Relaxed structures: Cu3SbTe4

In Cu3SbTe4, one Sb atom in 4 was replaced by Mo, Sn or Bi. All runs used one cell of 32 atoms, in which the atoms and the lattice relaxed.

Cu3SbTe4 (Pmn21), relaxed in PBEsol:
{"group": "Pmn2_1", "cell": {"a": 8.493, "b": 7.278, "c": 7.01}, "sites": [["Cu", "2a", 0, 0.1685, 0.9967], ["Cu", "4b", 0.2497, 0.6697, 0.0015], ["Sb", "2a", 0, 0.8287, 0.5003], ["Te", "2a", 0, 0.1952, 0.6378], ["Te", "2a", 0, 0.8353, 0.0915], ["Te", "4b", 0.2242, 0.3499, 0.1424]]}

Cu3SbTe4 (Pmn21), relaxed in r2SCAN+D4:
{"group": "Pmn2_1", "cell": {"a": 8.515, "b": 7.321, "c": 7.045}, "sites": [["Cu", "2a", 0, 0.1673, 0.9989], ["Cu", "4b", 0.2496, 0.6692, 0.0007], ["Sb", "2a", 0, 0.8326, 0.4998], ["Te", "2a", 0, 0.1933, 0.6382], ["Te", "2a", 0, 0.8337, 0.0962], ["Te", "4b", 0.229, 0.3474, 0.1398]]}

Mo substituting for Sb in Cu3SbTe4 (Pmn21), 1 in 4, relaxed in r2SCAN:
32
Lattice="0 7.3266 7.0393 0 -7.3315 7.0444 8.521 -0.0024 7.0419" pbc="T T T"
Te 0 -1.184 2.655
Mo 0 1.271 3.438
Te 0 1.222 6.021
Te 1.929 -2.541 6.062
Te 4.255 1.426 6.073
Te 0 -6.095 6.433
Cu 0 -1.17 7.02
Sb 4.261 -1.235 7.028
Cu 2.097 2.391 7.011
Cu 2.147 -4.882 7.076
Cu 0 6.104 7.106
Te 0 -1.401 9.553
Te 2.238 2.529 9.552
Te 2.174 -4.891 9.675
Te 6.347 2.438 9.673
Te 4.262 -1.245 9.877
Te 4.259 6.084 9.874
Cu 4.318 -6.118 10.566
Cu 6.395 -2.452 10.558
Cu 2.119 -2.422 10.577
Sb 0 1.188 10.619
Cu 4.203 1.211 10.563
Cu 2.126 4.877 10.555
Cu 6.402 4.907 10.575
Te 1.919 -2.56 13.127
Te 6.592 -2.543 13.104
Te 4.266 1.424 13.115
Te 6.602 4.769 13.125
Cu 6.374 -4.885 14.118
Sb 4.26 -1.238 14.07
Cu 6.424 2.389 14.053
Te 6.283 2.526 16.594

Mo substituting for Sb in Cu3SbTe4 (Pmn21), 1 in 4, relaxed in PBEsol:
32
Lattice="0 7.2434 6.9651 0 -7.2519 6.974 8.4479 -0.0043 6.9695" pbc="T T T"
Te 0 -1.186 2.643
Mo 0 1.276 3.362
Te 0 1.212 5.932
Te 1.873 -2.519 5.983
Te 4.218 1.434 6.002
Te 0 -6.025 6.45
Sb 4.225 -1.236 6.944
Cu 2.069 2.345 6.932
Cu 2.139 -4.817 7.016
Cu 0 -1.128 6.958
Cu 0 6.032 7.055
Te 0 -1.404 9.45
Te 2.221 2.497 9.437
Te 2.193 -4.831 9.58
Te 6.255 2.417 9.576
Te 4.226 -1.235 9.795
Te 4.222 6.013 9.791
Cu 6.344 -2.431 10.439
Cu 2.104 4.816 10.435
Cu 4.298 -6.051 10.456
Cu 2.098 -2.399 10.47
Sb 0 1.17 10.548
Cu 4.15 1.197 10.452
Cu 6.35 4.849 10.465
Te 1.867 -2.556 12.986
Te 6.575 -2.523 12.953
Te 4.23 1.43 12.972
Te 6.581 4.692 12.981
Sb 4.223 -1.24 13.913
Cu 6.379 2.341 13.901
Cu 6.308 -4.821 13.986
Te 6.227 2.493 16.407

Sn substituting for Sb in Cu3SbTe4 (Pmn21), 1 in 4, relaxed in r2SCAN:
32
Lattice="0 7.3609 7.073 0 -7.3545 7.0664 8.5346 0.0032 7.0697" pbc="T T T"
Te 0 -1.402 2.558
Sn 0 1.209 3.537
Te 1.965 -2.546 6.08
Te 4.265 1.433 6.091
Te 0 1.236 6.342
Te 0 -6.13 6.383
Cu 2.129 -4.915 7.063
Cu 0 -1.221 7.071
Sb 4.268 -1.212 7.077
Cu 2.127 2.439 7.074
Cu 0 6.124 7.069
Te 2.263 -4.809 9.628
Te 0 -1.418 9.629
Te 2.296 2.546 9.631
Te 6.272 2.548 9.631
Te 4.272 -1.219 9.922
Te 4.262 6.139 9.926
Cu 4.256 -6.122 10.605
Cu 2.139 -2.429 10.599
Cu 6.399 -2.437 10.597
Sb 0 1.222 10.606
Cu 4.279 1.236 10.608
Cu 2.136 4.921 10.6
Cu 6.395 4.929 10.602
Te 1.971 -2.552 13.153
Te 6.569 -2.543 13.15
Te 4.269 1.437 13.161
Te 6.563 4.806 13.156
Cu 6.406 -4.912 14.132
Sb 4.267 -1.208 14.146
Cu 6.408 2.442 14.144
Te 6.239 2.549 16.701

Sn substituting for Sb in Cu3SbTe4 (Pmn21), 1 in 4, relaxed in PBEsol:
32
Lattice="0 7.2874 7.0228 0 -7.2699 7.0045 8.4642 0.0088 7.0137" pbc="T T T"
Te 0 -1.412 2.534
Sn 0 1.207 3.512
Te 1.901 -2.533 6.009
Te 4.232 1.445 6.041
Te 0 1.221 6.322
Te 0 -6.072 6.372
Cu 2.111 -4.859 7.004
Cu 0 -1.201 7.028
Sb 4.231 -1.219 7.012
Cu 2.111 2.417 7.017
Cu 0 6.059 7.036
Te 2.268 -4.733 9.534
Te 0 -1.414 9.543
Te 2.307 2.54 9.536
Te 6.197 2.546 9.544
Te 4.237 -1.184 9.873
Te 4.227 6.095 9.882
Cu 4.219 -6.033 10.527
Cu 2.121 -2.388 10.51
Cu 6.345 -2.405 10.507
Sb 0 1.231 10.532
Cu 4.245 1.246 10.536
Cu 2.119 4.874 10.516
Cu 6.343 4.89 10.519
Te 1.909 -2.53 13.026
Te 6.564 -2.524 13.023
Te 6.556 4.749 13.035
Te 4.233 1.454 13.055
Cu 6.353 -4.85 14.017
Sb 4.234 -1.21 14.026
Cu 6.353 2.426 14.03
Te 6.158 2.549 16.55

Bi substituting for Sb in Cu3SbTe4 (Pmn21), 1 in 4, relaxed in r2SCAN:
32
Lattice="0 7.3665 7.1042 0 -7.3704 7.1082 8.565 -0.002 7.1062" pbc="T T T"
Te 0 -1.504 2.513
Bi 0 1.248 3.575
Te 1.965 -2.533 6.098
Te 4.26 1.418 6.116
Te 0 -6.156 6.402
Te 0 1.22 6.565
Cu 2.149 -4.915 7.048
Sb 4.287 -1.231 7.118
Cu 0 6.097 7.068
Cu 0 -1.26 7.163
Cu 2.147 2.438 7.154
Te 2.401 -4.752 9.589
Te 6.164 2.617 9.587
Te 0 -1.449 9.723
Te 2.362 2.538 9.705
Te 4.308 -1.208 9.985
Te 4.257 6.16 9.983
Cu 6.426 -2.452 10.644
Sb 0 1.24 10.646
Cu 2.139 4.916 10.642
Cu 4.242 -6.143 10.683
Cu 2.174 -2.432 10.653
Cu 4.323 1.226 10.681
Cu 6.391 4.936 10.651
Te 1.986 -2.589 13.206
Te 6.6 -2.535 13.204
Te 4.305 1.416 13.222
Te 6.579 4.78 13.204
Cu 6.416 -4.917 14.154
Sb 4.278 -1.233 14.224
Cu 6.418 2.436 14.26
Te 6.203 2.536 16.811

Bi substituting for Sb in Cu3SbTe4 (Pmn21), 1 in 4, relaxed in PBEsol:
32
Lattice="0 7.295 7.0418 0 -7.2917 7.0383 8.4887 0.0017 7.0401" pbc="T T T"
Te 0 -1.488 2.489
Bi 0 1.262 3.54
Te 1.908 -2.526 6.024
Te 4.224 1.423 6.063
Te 0 -6.1 6.361
Te 0 1.2 6.523
Cu 2.126 -4.869 6.978
Sb 4.248 -1.239 7.045
Cu 0 6.041 7.015
Cu 0 -1.252 7.105
Cu 2.131 2.413 7.086
Te 2.405 -4.68 9.484
Te 6.084 2.613 9.486
Te 0 -1.445 9.626
Te 2.373 2.537 9.6
Te 4.269 -1.184 9.917
Te 4.22 6.109 9.919
Cu 6.372 -2.418 10.544
Sb 0 1.251 10.536
Cu 2.117 4.876 10.545
Cu 4.203 -6.069 10.595
Cu 2.151 -2.396 10.555
Cu 4.286 1.224 10.597
Cu 6.338 4.897 10.557
Te 1.928 -2.574 13.07
Te 6.581 -2.525 13.064
Te 4.265 1.425 13.103
Te 6.561 4.719 13.072
Cu 6.363 -4.868 14.018
Sb 4.241 -1.237 14.086
Cu 6.358 2.414 14.126
Te 6.116 2.539 16.64

Bi substituting for Sb in Cu3SbTe4 (Pmn21), 1 in 4, relaxed in r2SCAN+D4:
32
Lattice="0 7.3294 7.0735 0 -7.3327 7.0768 8.5211 -0.0016 7.0751" pbc="T T T"
Te 0 -1.496 2.501
Bi 0 1.241 3.56
Te 1.952 -2.523 6.07
Te 4.238 1.413 6.089
Te 0 -6.128 6.374
Te 0 1.212 6.534
Cu 2.137 -4.893 7.018
Cu 0 6.067 7.038
Cu 0 -1.253 7.134
Sb 4.264 -1.225 7.085
Cu 2.136 2.426 7.124
Te 2.386 -4.727 9.546
Te 6.135 2.604 9.545
Te 0 -1.441 9.68
Te 2.35 2.528 9.661
Te 4.285 -1.2 9.939
Te 4.236 6.131 9.937
Cu 4.22 -6.11 10.638
Cu 2.163 -2.418 10.607
Cu 6.393 -2.437 10.599
Sb 0 1.235 10.6
Cu 4.301 1.221 10.636
Cu 2.128 4.894 10.597
Cu 6.358 4.913 10.606
Te 1.975 -2.576 13.148
Te 6.569 -2.525 13.145
Te 6.546 4.755 13.146
Te 4.283 1.411 13.164
Cu 6.384 -4.895 14.093
Sb 4.257 -1.226 14.16
Cu 6.385 2.424 14.199
Te 6.171 2.526 16.736
